Relaxed structures: P6/mmm MgB2(0001) on C2/c ZrMo2O8(001)

11 cells of MgB2(0001) on 2 of ZrMo2O8(001), with [5-4-10] along [010]; the film is strained by +4.8% and −4.0% in the plane and +0.3% along its normal. The learned potential PET-MAD placed the film on the substrate, for up to three pairs of terminations. DFT then relaxed up to 6 Å on each side of the interface, with the rest of the substrate held and the rest of the film rigid, and the same atoms of each slab alone.

The interface (88 B, 44 Mg, 24 Mo, 96 O and 12 Zr atoms), relaxed in r2SCAN+rVV10:
264
Lattice="-4.4336 6.481 0 -9.4739 -6.481 0 0 0 44.8" pbc="T T F"
O -9.433 0.001 6.611
O -2.479 0.001 6.611
O -9.348 -5.004 6.78
O -6.828 1.477 6.78
O -7.903 -2.4 7.397
O -5.383 4.081 7.397
O -10.571 -2.638 7.564
O -12.391 -0.728 7.582
O -5.437 -0.728 7.582
O -8.051 3.843 7.564
Zr -7.484 -0.339 7.848
Zr -0.531 -0.339 7.848
Mo -9.189 -3.576 7.879
Mo -10.7 -0.066 7.858
Mo -3.746 -0.066 7.858
Mo -6.668 2.905 7.879
O -11.105 1.538 8.236
O -4.151 1.538 8.236
O -9.823 -5.156 9.097
O -9.337 -0.54 9.051
O -2.384 -0.54 9.051
O -7.303 1.325 9.097
O -9.028 -3.113 9.831
O -6.508 3.368 9.831
O -7.055 -1.191 9.869
O -4.535 5.29 9.869
O -5.496 -3.438 10.467
O -2.976 3.043 10.467
O -11.223 -1.02 10.657
O -4.269 -1.019 10.657
Mo -9.787 -4.66 10.988
Mo -5.784 -1.879 11.025
Zr -9.119 -1.351 11.02
Zr -2.165 -1.351 11.02
Mo -7.267 1.822 10.988
Mo -3.264 4.602 11.025
O -8.637 0.741 11.285
O -1.683 0.741 11.285
O -8.481 -5.537 11.586
O -5.961 0.944 11.586
O -9.962 -3.148 12.075
O -7.441 3.333 12.075
O -7.47 -1.929 12.188
O -4.949 4.552 12.188
O -12.239 -2.04 12.963
O -5.286 -2.04 12.963
O -9.747 -0.821 13.076
O -2.794 -0.821 13.076
O -11.22 1.522 13.625
O -4.266 1.522 13.625
O -8.529 1.754 13.897
O -1.575 1.754 13.897
Mo -6.989 -2.117 14.103
Mo -4.469 4.364 14.103
Zr -10.587 -2.677 14.152
Mo -9.892 0.654 14.201
Mo -2.939 0.654 14.201
Zr -8.066 3.804 14.152
O -8.508 -2.989 14.408
O -5.988 3.492 14.408
O -7.318 -0.565 14.679
O -4.797 5.916 14.679
O -5.667 -2.787 15.229
O -3.147 3.694 15.229
O -10.582 -0.906 15.342
O -3.628 -0.906 15.342
O -9.893 1.17 16.117
O -2.94 1.17 16.117
O -10.375 -3.43 16.23
O -7.855 3.051 16.23
O -8.724 -5.652 16.78
O -6.204 0.829 16.78
O -7.533 -3.228 17.051
O -5.013 3.253 17.051
Zr -5.455 -3.54 17.307
Mo -10.583 -0.39 17.258
Mo -3.629 -0.39 17.258
Zr -2.935 2.941 17.307
Mo -9.052 -4.1 17.356
Mo -6.532 2.381 17.356
O -11.946 -1.49 17.562
O -4.992 -1.49 17.562
O -9.256 -1.258 17.834
O -2.302 -1.258 17.834
O -10.728 1.085 18.383
O -3.774 1.085 18.383
O -10.756 -4.177 18.496
O -8.236 2.304 18.496
O -8.572 -4.288 19.271
O -6.052 2.193 19.271
O -6.08 -3.069 19.384
O -3.56 3.412 19.384
O -5.064 5.746 19.988
O -7.528 -0.769 20.076
O -11.852 -0.491 20.309
O -4.857 -0.5 20.265
Mo -10.306 -4.326 20.396
Zr -11.381 1.532 20.44
Zr -4.417 1.535 20.441
Mo -7.747 2.11 20.398
Mo -6.193 -1.668 20.559
Mo -3.758 4.856 20.553
O -9.309 1.308 20.681
O -2.361 1.315 20.834
O -10.536 -2.787 21.041
O -8.002 3.645 21.051
O -9.067 -5.147 21.527
O -6.491 1.329 21.549
O -4.701 3.334 21.511
O -7.16 -3.15 21.609
O -5.764 -1.495 22.519
O -3.614 5.138 22.548
O -11.148 1.15 22.667
O -4.388 1.2 22.736
O -8.334 0.13 22.816
Mo -6.52 -3.329 23.44
Zr -6.277 0.221 23.415
Zr -13.067 0.569 23.427
Mo -4.145 3.16 23.356
Mo -9.374 1.259 23.815
Mo -2.841 1.162 24.042
O -10.353 -5.071 24.165
O -9.244 3.039 24.549
O -7.843 -4.138 24.686
O -2.366 -0.675 24.679
O -2.677 3.132 24.758
O -6.812 -1.738 24.936
O -5.396 3.248 24.851
O -10.393 0.257 25.013
O -4.898 0.418 25.045
O -7.601 1.064 25.038
O -12.986 -0.529 25.127
Mg -5.229 5.169 25.745
Mg -8.343 -2.53 26.029
Mg -11.647 -1.789 25.971
Mg -7.083 2.796 25.962
Mg -10.675 -4.713 26.179
Mg -3.53 -0.575 26.209
Mg -12.074 0.996 26.211
Mg -4.226 2.225 26.169
Mg -5.589 -2.883 26.288
Mg -6.374 -0.106 26.287
Mg -9.128 0.516 26.461
B -10.213 -2.97 27.739
B -8.964 -4.227 27.83
B -3.826 -2.442 27.817
B -9.718 -1.297 27.826
B -1.651 -0.096 27.836
B -6.582 4.689 27.818
B -9.454 -5.926 27.874
B -7.266 -3.58 27.907
B -2.916 1.151 27.865
B -10.466 1.692 27.937
B -8.75 2.326 27.894
B -2.446 2.869 27.863
B -5.362 3.453 27.895
B -3.682 4.104 27.894
B -6.789 -1.859 27.992
B -5.085 -1.214 27.956
B -12.64 -0.687 27.955
B -8.001 -0.656 27.976
B -10.961 -0.07 27.956
B -4.614 0.516 27.994
B -7.517 1.108 28.005
B -5.849 1.744 27.952
Mg -5.55 -3.014 29.695
Mg -8.498 -2.429 29.674
Mg -11.424 -1.849 29.669
Mg -3.362 -0.652 29.677
Mg -6.3 -0.062 29.721
Mg -9.243 0.525 29.709
Mg -12.179 1.115 29.681
Mg -1.2 1.697 29.658
Mg -4.125 2.306 29.681
Mg -7.058 2.896 29.682
Mg -4.884 5.243 29.662
B -9.443 -5.953 31.423
B -8.963 -4.188 31.424
B -7.262 -3.596 31.423
B -10.194 -3.007 31.423
B -3.851 -2.42 31.424
B -6.782 -1.831 31.424
B -9.714 -1.242 31.424
B -5.081 -1.239 31.423
B -12.646 -0.653 31.424
B -8.013 -0.65 31.423
B -10.945 -0.061 31.423
B -1.67 -0.064 31.424
B -4.602 0.525 31.424
B -7.533 1.115 31.424
B -2.901 1.117 31.423
B -10.465 1.704 31.424
B -5.832 1.707 31.423
B -8.764 2.296 31.423
B -2.421 2.882 31.424
B -5.353 3.471 31.424
B -3.652 4.063 31.423
B -6.583 4.653 31.423
Mg -5.558 -3.009 33.175
Mg -8.489 -2.42 33.175
Mg -11.421 -1.831 33.175
Mg -3.377 -0.652 33.175
Mg -6.308 -0.063 33.175
Mg -9.24 0.526 33.175
Mg -12.172 1.115 33.175
Mg -1.196 1.705 33.175
Mg -4.128 2.294 33.175
Mg -7.059 2.883 33.175
Mg -4.879 5.24 33.175
B -9.441 -5.955 34.891
B -8.964 -4.186 34.894
B -7.261 -3.598 34.891
B -10.192 -3.009 34.891
B -3.851 -2.419 34.894
B -6.783 -1.83 34.894
B -9.715 -1.241 34.894
B -5.08 -1.242 34.891
B -12.646 -0.651 34.894
B -8.012 -0.652 34.891
B -10.943 -0.063 34.891
B -1.671 -0.062 34.894
B -4.602 0.527 34.894
B -7.534 1.116 34.894
B -2.899 1.115 34.891
B -10.466 1.705 34.894
B -5.831 1.704 34.891
B -8.762 2.293 34.891
B -2.422 2.884 34.894
B -5.353 3.473 34.894
B -3.65 4.061 34.891
B -6.582 4.65 34.891
Mg -5.559 -3.003 36.628
Mg -8.49 -2.414 36.628
Mg -11.422 -1.825 36.628
Mg -3.378 -0.646 36.628
Mg -6.31 -0.057 36.628
Mg -9.241 0.532 36.628
Mg -12.173 1.121 36.628
Mg -1.197 1.71 36.628
Mg -4.129 2.3 36.628
Mg -7.061 2.889 36.628
Mg -4.88 5.245 36.628
B -9.447 -5.92 38.333
B -8.957 -4.203 38.334
B -7.267 -3.563 38.333
B -10.198 -2.974 38.333
B -3.845 -2.436 38.334
B -6.777 -1.847 38.334
B -9.708 -1.258 38.334
B -5.086 -1.206 38.333
B -12.64 -0.668 38.334
B -8.018 -0.617 38.333
B -1.664 -0.079 38.334
B -10.949 -0.028 38.333
B -4.596 0.51 38.334
B -7.528 1.099 38.334
B -2.905 1.15 38.333
B -10.459 1.688 38.334
B -5.837 1.74 38.333
B -8.768 2.329 38.333
B -2.415 2.867 38.334
B -5.347 3.456 38.334
B -3.656 4.096 38.333
B -6.588 4.686 38.333

The strained slab of P6/mmm MgB2(0001) alone (88 B and 44 Mg atoms), relaxed in r2SCAN+rVV10:
132
Lattice="-4.4336 6.481 0 -9.4739 -6.481 0 0 0 25.6" pbc="T T F"
Mg -5.559 -2.995 6.644
Mg -8.491 -2.406 6.644
Mg -11.423 -1.817 6.644
Mg -3.379 -0.639 6.644
Mg -6.31 -0.049 6.644
Mg -9.242 0.54 6.644
Mg -12.174 1.129 6.644
Mg -1.198 1.718 6.644
Mg -4.13 2.307 6.644
Mg -7.061 2.896 6.644
Mg -4.88 5.253 6.644
B -9.441 -5.916 8.368
B -8.971 -4.2 8.369
B -7.261 -3.559 8.368
B -10.192 -2.97 8.369
B -3.858 -2.432 8.369
B -6.79 -1.843 8.369
B -9.722 -1.254 8.369
B -5.08 -1.202 8.369
B -12.653 -0.665 8.369
B -8.011 -0.613 8.368
B -1.677 -0.076 8.369
B -10.943 -0.024 8.369
B -4.609 0.514 8.369
B -7.541 1.103 8.369
B -2.899 1.154 8.369
B -10.473 1.692 8.369
B -5.831 1.744 8.368
B -8.763 2.333 8.369
B -2.428 2.87 8.369
B -5.36 3.46 8.369
B -3.65 4.1 8.369
B -6.582 4.69 8.368
Mg -5.559 -2.995 10.152
Mg -8.491 -2.406 10.152
Mg -11.423 -1.817 10.152
Mg -3.379 -0.639 10.152
Mg -6.311 -0.05 10.152
Mg -9.242 0.54 10.152
Mg -12.174 1.129 10.152
Mg -1.198 1.718 10.152
Mg -4.13 2.307 10.152
Mg -7.061 2.896 10.152
Mg -4.881 5.253 10.152
B -9.446 -5.94 11.893
B -8.966 -4.175 11.893
B -7.265 -3.583 11.893
B -10.197 -2.994 11.893
B -3.854 -2.408 11.893
B -6.785 -1.819 11.893
B -9.717 -1.229 11.893
B -5.085 -1.227 11.893
B -12.649 -0.64 11.893
B -8.016 -0.637 11.893
B -1.673 -0.051 11.893
B -10.948 -0.048 11.893
B -4.605 0.538 11.893
B -7.536 1.127 11.893
B -2.904 1.13 11.893
B -10.468 1.716 11.893
B -5.836 1.719 11.893
B -8.767 2.308 11.893
B -2.424 2.895 11.893
B -5.356 3.484 11.893
B -3.655 4.076 11.893
B -6.586 4.665 11.893
Mg -5.561 -2.996 13.644
Mg -8.492 -2.407 13.644
Mg -11.424 -1.818 13.644
Mg -3.38 -0.639 13.644
Mg -6.311 -0.05 13.644
Mg -9.243 0.539 13.644
Mg -12.175 1.128 13.644
Mg -1.199 1.717 13.644
Mg -4.131 2.306 13.644
Mg -7.062 2.896 13.644
Mg -4.882 5.252 13.644
B -9.444 -5.942 15.36
B -8.967 -4.174 15.364
B -7.264 -3.586 15.36
B -10.195 -2.997 15.36
B -3.854 -2.406 15.364
B -6.786 -1.817 15.364
B -9.718 -1.228 15.364
B -5.083 -1.229 15.36
B -12.649 -0.639 15.364
B -8.015 -0.64 15.36
B -10.946 -0.051 15.36
B -1.674 -0.05 15.364
B -4.605 0.54 15.364
B -7.537 1.129 15.364
B -2.902 1.128 15.36
B -10.469 1.718 15.364
B -5.834 1.717 15.36
B -8.766 2.306 15.36
B -2.425 2.896 15.364
B -5.356 3.486 15.364
B -3.653 4.074 15.36
B -6.585 4.663 15.36
Mg -5.562 -2.99 17.098
Mg -8.493 -2.401 17.098
Mg -11.425 -1.812 17.098
Mg -3.381 -0.634 17.098
Mg -6.313 -0.045 17.098
Mg -9.244 0.545 17.098
Mg -12.176 1.134 17.098
Mg -1.2 1.723 17.098
Mg -4.132 2.312 17.098
Mg -7.064 2.901 17.098
Mg -4.883 5.258 17.098
B -9.45 -5.907 18.802
B -8.961 -4.191 18.803
B -7.27 -3.55 18.802
B -10.201 -2.961 18.802
B -3.848 -2.423 18.803
B -6.78 -1.834 18.803
B -9.711 -1.245 18.803
B -5.089 -1.194 18.802
B -12.643 -0.656 18.803
B -8.021 -0.604 18.802
B -1.667 -0.067 18.803
B -10.952 -0.015 18.802
B -4.599 0.523 18.803
B -7.531 1.112 18.803
B -2.908 1.163 18.802
B -10.462 1.701 18.803
B -5.84 1.752 18.802
B -8.772 2.341 18.802
B -2.418 2.879 18.803
B -5.35 3.468 18.803
B -3.659 4.109 18.802
B -6.591 4.698 18.802

The interface (88 B, 44 Mg, 24 Mo, 96 O and 12 Zr atoms), relaxed in r2SCAN+rVV10:
264
Lattice="-4.4336 6.481 0 -9.4739 -6.481 0 0 0 44.8" pbc="T T F"
O -9.433 0.001 6.597
O -2.479 0.001 6.597
O -9.348 -5.004 6.766
O -6.828 1.477 6.766
O -7.903 -2.4 7.383
O -5.383 4.081 7.383
O -10.571 -2.638 7.549
O -8.051 3.843 7.549
O -12.391 -0.728 7.568
O -5.437 -0.728 7.568
Zr -7.484 -0.339 7.833
Zr -0.531 -0.339 7.833
Mo -10.7 -0.066 7.844
Mo -3.746 -0.066 7.844
Mo -9.189 -3.576 7.865
Mo -6.668 2.905 7.865
O -11.105 1.538 8.222
O -4.151 1.538 8.222
O -9.337 -0.54 9.036
O -2.384 -0.54 9.036
O -9.823 -5.156 9.083
O -7.303 1.325 9.083
O -9.028 -3.113 9.817
O -6.508 3.368 9.817
O -7.055 -1.191 9.855
O -4.535 5.29 9.855
O -5.496 -3.438 10.452
O -2.976 3.043 10.452
O -11.223 -1.02 10.643
O -4.269 -1.019 10.643
Mo -9.787 -4.66 10.973
Mo -5.784 -1.879 11.01
Zr -9.119 -1.351 11.005
Zr -2.165 -1.351 11.005
Mo -7.267 1.822 10.973
Mo -3.264 4.602 11.01
O -8.637 0.741 11.271
O -1.683 0.741 11.271
O -8.481 -5.537 11.572
O -5.961 0.944 11.572
O -9.962 -3.148 12.06
O -7.441 3.333 12.06
O -7.47 -1.929 12.173
O -4.949 4.552 12.173
O -12.239 -2.04 12.948
O -5.286 -2.04 12.948
O -9.747 -0.821 13.061
O -2.794 -0.821 13.061
O -11.22 1.522 13.611
O -4.266 1.522 13.611
O -8.529 1.754 13.882
O -1.575 1.754 13.882
Zr -10.587 -2.677 14.138
Mo -6.989 -2.117 14.089
Zr -8.066 3.804 14.138
Mo -4.469 4.364 14.089
Mo -9.892 0.654 14.187
Mo -2.939 0.654 14.187
O -8.508 -2.989 14.394
O -5.988 3.492 14.394
O -7.318 -0.565 14.665
O -4.797 5.916 14.665
O -5.667 -2.787 15.214
O -3.147 3.694 15.214
O -10.582 -0.906 15.327
O -3.628 -0.906 15.327
O -9.893 1.17 16.103
O -2.94 1.17 16.103
O -10.375 -3.43 16.216
O -7.855 3.051 16.216
O -8.724 -5.652 16.765
O -6.204 0.829 16.765
O -7.533 -3.228 17.037
O -5.013 3.253 17.037
Mo -10.583 -0.39 17.243
Mo -3.629 -0.39 17.243
Mo -9.052 -4.1 17.341
Zr -5.455 -3.54 17.292
Mo -6.532 2.381 17.341
Zr -2.935 2.941 17.292
O -11.946 -1.49 17.548
O -4.992 -1.49 17.548
O -9.256 -1.258 17.819
O -2.302 -1.258 17.819
O -10.728 1.085 18.369
O -3.774 1.085 18.369
O -10.756 -4.177 18.482
O -8.236 2.304 18.482
O -8.572 -4.288 19.257
O -6.052 2.193 19.257
O -6.08 -3.069 19.37
O -3.56 3.412 19.37
O -7.45 -0.562 19.625
O -5.043 5.729 19.904
O -4.822 -0.558 20.28
O -11.838 -0.515 20.29
Mo -10.301 -4.392 20.378
Mo -6.312 -1.529 20.409
Zr -4.416 1.509 20.432
Mo -7.726 2.089 20.41
Zr -11.354 1.578 20.451
Mo -3.743 4.859 20.52
O -2.347 1.235 20.739
O -9.287 1.266 20.758
O -10.553 -2.857 21.019
O -7.982 3.635 21.003
O -8.976 -5.133 21.445
O -7.308 -3.023 21.436
O -6.378 1.414 21.487
O -4.434 3.25 21.58
O -6.58 -0.922 22.253
O -3.865 5.356 22.481
O -11.184 0.966 22.628
O -4.143 0.574 22.832
O -9.249 -1.126 23.098
Mo -7.761 -2.293 23.2
O -6.747 4.859 23.271
O -1.265 0.839 23.407
Zr -8.669 -5.724 23.459
O -8.199 1.309 23.478
Mo -4.314 3.676 23.493
O -8.725 -3.698 23.657
Zr -6.1 0.606 23.651
O -5.72 2.55 23.729
O -2.804 2.992 23.723
O -5.965 -2.993 23.78
Mo -9.725 0.545 23.791
Mo -2.708 -0.085 23.876
O -7.34 -1.068 24.709
B -5.276 -2.457 24.813
O -4.903 -1.079 24.782
O -11.877 -0.551 24.805
O -4.471 4.996 25.032
B -13.096 -0.514 25.614
B -10.788 -0.887 25.673
B -4.382 -0.057 25.756
B -7.974 -1.317 25.924
B -9.783 0.589 26.019
B -5.063 4.044 25.995
B -2.66 -0.322 26.086
B -9.252 -5.6 26.232
B -5.011 -3.394 26.208
B -10.54 -2.491 26.248
B -1.562 1.048 26.214
B -5.247 1.338 26.206
B -10.811 2.029 26.2
B -6.687 4.469 26.224
B -8.076 -4.315 26.296
B -8.814 -2.749 26.291
B -8.146 0.337 26.331
B -6.996 1.563 26.308
B -2.269 2.646 26.252
B -4.056 2.713 26.287
B -7.763 3.151 26.333
Mg -9.925 -4.078 27.94
Mg -0.978 -0.567 27.913
Mg -3.419 1.172 27.919
Mg -2.939 4.14 27.948
Mg -6.946 -2.947 27.965
Mg -3.931 -1.736 27.96
Mg -9.425 -1.126 27.973
Mg -6.405 0.041 27.99
Mg -11.903 0.602 27.96
Mg -8.875 1.813 28.042
Mg -5.885 2.937 27.963
B -9.312 -5.666 29.716
B -8.078 -4.303 29.735
B -5.087 -3.125 29.733
B -8.802 -2.724 29.724
B -10.555 -2.542 29.733
B -5.809 -1.546 29.66
B -7.566 -1.36 29.684
B -11.269 -0.955 29.678
B -13.031 -0.767 29.674
B -2.817 -0.355 29.696
B -4.569 -0.17 29.688
B -8.283 0.219 29.705
B -10.046 0.407 29.708
B -1.587 0.998 29.711
B -5.294 1.407 29.74
B -7.043 1.598 29.747
B -10.761 1.991 29.729
B -2.305 2.588 29.727
B -4.062 2.769 29.721
B -7.77 3.174 29.748
B -4.783 4.355 29.696
B -6.531 4.54 29.698
Mg -9.928 -4.102 31.494
Mg -6.941 -2.923 31.494
Mg -3.954 -1.745 31.494
Mg -9.414 -1.156 31.494
Mg -0.967 -0.566 31.494
Mg -6.427 0.023 31.494
Mg -11.888 0.612 31.494
Mg -3.441 1.201 31.494
Mg -8.901 1.79 31.494
Mg -5.914 2.969 31.494
Mg -2.927 4.147 31.494
B -9.276 -5.671 33.245
B -8.108 -4.301 33.245
B -5.121 -3.122 33.245
B -8.763 -2.726 33.245
B -10.581 -2.533 33.245
B -5.776 -1.547 33.245
B -7.594 -1.355 33.245
B -11.236 -0.958 33.245
B -13.055 -0.766 33.245
B -2.789 -0.369 33.245
B -4.608 -0.176 33.245
B -8.249 0.22 33.245
B -10.068 0.413 33.245
B -1.621 1.002 33.245
B -5.262 1.399 33.245
B -7.081 1.591 33.245
B -10.723 1.988 33.245
B -2.276 2.577 33.245
B -4.094 2.769 33.245
B -7.736 3.166 33.245
B -4.749 4.345 33.245
B -6.568 4.537 33.245
Mg -9.93 -4.101 34.947
Mg -6.943 -2.922 34.947
Mg -3.957 -1.744 34.947
Mg -9.417 -1.155 34.947
Mg -0.97 -0.566 34.947
Mg -6.43 0.024 34.947
Mg -11.89 0.613 34.947
Mg -3.443 1.202 34.947
Mg -8.903 1.791 34.947
Mg -5.917 2.969 34.947
Mg -2.93 4.148 34.947
B -9.277 -5.672 36.689
B -8.11 -4.301 36.692
B -5.124 -3.122 36.692
B -8.764 -2.726 36.689
B -10.584 -2.533 36.692
B -5.777 -1.548 36.689
B -7.597 -1.355 36.692
B -11.237 -0.959 36.689
B -13.057 -0.765 36.692
B -2.79 -0.37 36.689
B -4.61 -0.176 36.692
B -8.25 0.22 36.689
B -10.071 0.413 36.692
B -1.623 1.002 36.692
B -5.264 1.398 36.689
B -7.084 1.591 36.692
B -10.724 1.987 36.689
B -2.277 2.576 36.689
B -4.097 2.77 36.692
B -7.737 3.166 36.689
B -4.75 4.344 36.689
B -6.57 4.537 36.692
Mg -9.93 -4.102 38.339
Mg -6.943 -2.923 38.339
Mg -3.956 -1.745 38.339
Mg -9.417 -1.156 38.339
Mg -0.97 -0.567 38.339
Mg -6.43 0.022 38.339
Mg -11.89 0.612 38.339
Mg -3.443 1.201 38.339
Mg -8.903 1.79 38.339
Mg -5.917 2.968 38.339
Mg -2.93 4.147 38.339

The strained slab of P6/mmm MgB2(0001) alone (88 B and 44 Mg atoms), relaxed in r2SCAN+rVV10:
132
Lattice="-4.4336 6.481 0 -9.4739 -6.481 0 0 0 25.6" pbc="T T F"
B -7.099 -3.207 6.445
B -12.594 -0.475 6.603
B -4.188 0.432 6.583
B -5.314 3.443 6.608
B -8.801 -3.003 6.74
B -10.584 -2.712 6.745
B -7.77 -1.645 6.731
B -11.096 -1.09 6.746
B -5.423 1.502 6.661
B -3.965 2.549 6.71
B -6.815 4.288 6.744
B -9.318 -5.886 6.754
B -8.102 -4.605 6.756
B -5.329 -3.398 6.76
B -2.752 -0.447 6.757
B -8.198 -0.003 6.79
B -9.966 0.215 6.785
B -1.546 0.832 6.83
B -7.261 1.464 6.771
B -10.778 1.773 6.79
B -2.204 2.411 6.823
B -8.039 3.058 6.778
Mg -6.44 -0.144 8.426
Mg -2.909 4.014 8.442
Mg -5.398 5.657 8.39
Mg -9.943 -4.307 8.537
Mg -3.986 -1.873 8.508
Mg -9.421 -1.342 8.535
Mg -8.931 1.601 8.553
Mg -11.843 0.437 8.661
Mg -3.334 1.079 8.663
Mg -6.06 2.762 8.69
Mg -6.953 -3.102 8.771
B -9.325 -5.846 10.333
B -8.102 -4.49 10.343
B -5.099 -3.303 10.337
B -8.815 -2.892 10.335
B -10.56 -2.719 10.329
B -5.811 -1.691 10.29
B -7.582 -1.511 10.334
B -11.283 -1.141 10.338
B -13.034 -0.961 10.296
B -2.827 -0.539 10.331
B -4.584 -0.35 10.298
B -1.58 0.808 10.329
B -5.305 1.228 10.329
B -7.075 1.397 10.336
B -2.314 2.427 10.336
B -4.069 2.598 10.329
B -7.796 3.002 10.34
B -4.791 4.187 10.285
B -6.554 4.372 10.32
B -8.295 0.052 10.352
B -10.042 0.225 10.357
B -10.752 1.811 10.37
Mg -9.944 -4.278 12.114
Mg -6.957 -3.099 12.114
Mg -3.97 -1.921 12.114
Mg -9.431 -1.332 12.114
Mg -6.444 -0.153 12.114
Mg -11.904 0.436 12.114
Mg -3.457 1.025 12.114
Mg -8.917 1.614 12.114
Mg -5.93 2.793 12.114
Mg -2.944 3.971 12.114
Mg -5.417 5.739 12.114
B -9.292 -5.848 13.865
B -8.124 -4.477 13.865
B -5.137 -3.298 13.865
B -8.779 -2.902 13.865
B -10.598 -2.709 13.865
B -5.792 -1.723 13.865
B -7.611 -1.531 13.865
B -11.252 -1.134 13.865
B -13.071 -0.942 13.865
B -2.805 -0.545 13.865
B -4.624 -0.352 13.865
B -8.265 0.044 13.865
B -10.084 0.237 13.865
B -1.637 0.826 13.865
B -5.279 1.223 13.865
B -7.097 1.415 13.865
B -10.739 1.812 13.865
B -2.292 2.401 13.865
B -4.11 2.593 13.865
B -7.752 2.99 13.865
B -4.765 4.169 13.865
B -6.584 4.361 13.865
Mg -9.947 -4.277 15.567
Mg -6.96 -3.098 15.567
Mg -3.973 -1.92 15.567
Mg -9.433 -1.331 15.567
Mg -6.446 -0.152 15.567
Mg -11.907 0.437 15.567
Mg -3.459 1.026 15.567
Mg -8.92 1.615 15.567
Mg -5.933 2.793 15.567
Mg -2.946 3.972 15.567
Mg -5.419 5.739 15.567
B -9.293 -5.848 17.31
B -8.127 -4.476 17.312
B -5.14 -3.298 17.312
B -8.78 -2.902 17.31
B -10.6 -2.709 17.312
B -5.793 -1.724 17.31
B -7.613 -1.531 17.312
B -11.253 -1.135 17.31
B -13.074 -0.941 17.312
B -2.806 -0.546 17.31
B -4.626 -0.352 17.312
B -8.267 0.044 17.31
B -10.087 0.237 17.312
B -1.64 0.826 17.312
B -5.28 1.222 17.31
B -7.1 1.415 17.312
B -10.74 1.811 17.31
B -2.293 2.4 17.31
B -4.113 2.594 17.312
B -7.753 2.99 17.31
B -4.766 4.168 17.31
B -6.587 4.361 17.312
Mg -9.946 -4.278 18.959
Mg -6.959 -3.099 18.959
Mg -3.973 -1.921 18.959
Mg -9.433 -1.332 18.959
Mg -6.446 -0.154 18.959
Mg -11.906 0.436 18.959
Mg -3.459 1.025 18.959
Mg -8.919 1.614 18.959
Mg -5.933 2.792 18.959
Mg -2.946 3.971 18.959
Mg -5.419 5.738 18.959
